Relaxed structures: Cmcm VB(010) on Cmcm CrB(010)

1 cell of VB(010) on 1 of CrB(010), with [001] along [001]; the film is strained by −1.9% and −4.2% in the plane and +1.1% along its normal. The learned potential PET-MAD placed the film on the substrate, for up to three pairs of terminations. DFT then relaxed up to 6 Å on each side of the interface, with the rest of the substrate held and the rest of the film rigid, and the same atoms of each slab alone.

The interface (12 B, 6 Cr and 6 V atoms), relaxed in r2SCAN+rVV10:
24
Lattice="2.8986 0 0 0 2.9047 0 0 0 35.84" pbc="T T F"
Cr 2.173 2.903 6.972
B 0.725 1.45 7.402
B 2.174 1.452 8.487
Cr 0.726 0.002 9.133
Cr 2.175 1.453 10.737
B 0.725 0 11.36
B 2.174 0 12.376
Cr 0.725 1.452 12.995
Cr 2.174 0 14.636
B 0.725 1.452 15.256
B 2.174 1.452 16.271
Cr 0.725 0 16.935
V 2.174 1.452 18.539
B 0.725 0 19.233
B 2.174 0 20.235
V 0.725 1.452 20.933
V 2.174 0 22.567
B 0.725 1.452 23.276
B 2.174 1.453 24.272
V 0.725 0.001 24.971
V 2.175 1.453 26.595
B 0.723 0 27.318
B 2.173 2.902 28.304
V 0.723 1.453 28.943

The strained slab of Cmcm VB(010) alone (6 B and 6 V atoms), relaxed in r2SCAN+rVV10:
12
Lattice="2.8986 0 0 0 2.9047 0 0 0 24" pbc="T T F"
V 2.173 1.453 6.782
B 0.723 0.001 7.454
B 2.173 0.001 8.43
V 0.723 1.453 9.15
V 2.173 0.001 10.804
B 0.723 1.453 11.503
B 2.172 1.453 12.499
V 0.724 0.002 13.198
V 2.174 1.454 14.822
B 0.722 0.001 15.545
B 2.172 2.903 16.531
V 0.722 1.454 17.17

The interface (12 B, 6 Cr and 6 V atoms), relaxed in r2SCAN+rVV10:
24
Lattice="2.8986 0 0 0 2.9047 0 0 0 35.84" pbc="T T F"
B 2.176 0 6.781
Cr 0.727 1.452 7.132
Cr 2.174 2.903 8.857
B 0.724 1.451 9.409
B 2.173 1.452 10.467
Cr 0.725 0 11.084
Cr 2.174 1.452 12.716
B 0.725 0 13.341
B 2.174 0 14.352
Cr 0.725 1.452 14.979
Cr 2.174 2.904 16.603
B 0.725 1.452 17.24
B 2.174 1.452 18.242
V 0.724 2.904 18.943
V 2.174 1.452 20.581
B 0.724 2.904 21.277
B 2.174 2.904 22.283
V 0.724 1.452 22.985
V 2.174 2.904 24.613
B 0.724 1.451 25.315
B 2.173 1.45 26.329
V 0.724 2.903 26.993
V 2.176 1.452 28.723
B 0.727 2.903 29.137

The strained slab of Cmcm VB(010) alone (6 B and 6 V atoms), relaxed in r2SCAN+rVV10:
12
Lattice="2.8986 0 0 0 2.9047 0 0 0 24" pbc="T T F"
B 2.175 1.45 6.586
V 0.725 2.903 7.065
V 2.174 1.45 8.796
B 0.724 2.903 9.454
B 2.174 2.903 10.479
V 0.725 1.451 11.188
V 2.174 2.903 12.813
B 0.724 1.45 13.514
B 2.173 1.449 14.529
V 0.724 2.901 15.192
V 2.176 1.451 16.923
B 0.727 2.901 17.337
